Relaxed structures: BaAu3Ge

In BaAu3Ge, a fraction x of the Ge atoms was replaced by Si. Every composition used one cell of 10 atoms with 2 of these sites, and the atoms and the lattice relaxed.

BaAu3Ge (P4/nmm), relaxed in PBEsol (GPAW) (doubtful: the k-mesh, or the interpolation on it, may be too coarse):
{"group": "P4/nmm", "origin": 2, "cell": {"a": 6.413, "c": 5.561}, "sites": [["Au", "2c", 0.25, 0.25, 0.8204], ["Au", "4e", 0, 0, 0.5], ["Ba", "2a", 0.25, 0.75, 0], ["Ge", "2c", 0.25, 0.25, 0.2754]]}

BaAu3Ge (P4/nmm), relaxed in SOGGA (VASP) (doubtful: the k-mesh, or the interpolation on it, may be too coarse):
{"group": "P4/nmm", "origin": 2, "cell": {"a": 6.323, "c": 5.544}, "sites": [["Au", "2c", 0.25, 0.25, 0.8174], ["Au", "4e", 0, 0, 0.5], ["Ba", "2a", 0.25, 0.75, 0], ["Ge", "2c", 0.25, 0.25, 0.2712]]}

Ba2Au6SiGe (P4mm), relaxed in PBEsol (GPAW) (doubtful: the k-mesh, or the interpolation on it, may be too coarse):
{"group": "P4mm", "cell": {"a": 6.542, "c": 5.298}, "sites": [["Au", "1a", 0, 0, 0.8185], ["Au", "1b", 0.5, 0.5, 0.1618], ["Au", "4d", 0.255, 0.255, 0.505], ["Ba", "2c", 0, 0.5, 0.0016], ["Ge", "1a", 0, 0, 0.292], ["Si", "1b", 0.5, 0.5, 0.7046]]}

Ba2Au6SiGe (P4mm), relaxed in SOGGA (VASP) (doubtful: the k-mesh, or the interpolation on it, may be too coarse):
{"group": "P4mm", "cell": {"a": 6.455, "c": 5.276}, "sites": [["Au", "1a", 0, 0, 0.8141], ["Au", "1b", 0.5, 0.5, 0.1661], ["Au", "4d", 0.2551, 0.2551, 0.505], ["Ba", "2c", 0, 0.5, 0.0017], ["Ge", "1a", 0, 0, 0.2868], ["Si", "1b", 0.5, 0.5, 0.7096]]}

BaAu3Si (P4/nmm), relaxed in PBEsol (GPAW) (doubtful: the k-mesh, or the interpolation on it, may be too coarse):
{"group": "P4/nmm", "origin": 2, "cell": {"a": 6.536, "c": 5.225}, "sites": [["Au", "2c", 0.25, 0.25, 0.8384], ["Au", "4e", 0, 0, 0.5], ["Ba", "2a", 0.25, 0.75, 0], ["Si", "2c", 0.25, 0.25, 0.3039]]}

BaAu3Si (P4/nmm), relaxed in SOGGA (VASP) (doubtful: the k-mesh, or the interpolation on it, may be too coarse):
{"group": "P4/nmm", "origin": 2, "cell": {"a": 6.454, "c": 5.193}, "sites": [["Au", "2c", 0.25, 0.25, 0.8335], ["Au", "4e", 0, 0, 0.5], ["Ba", "2a", 0.25, 0.75, 0], ["Si", "2c", 0.25, 0.25, 0.2985]]}
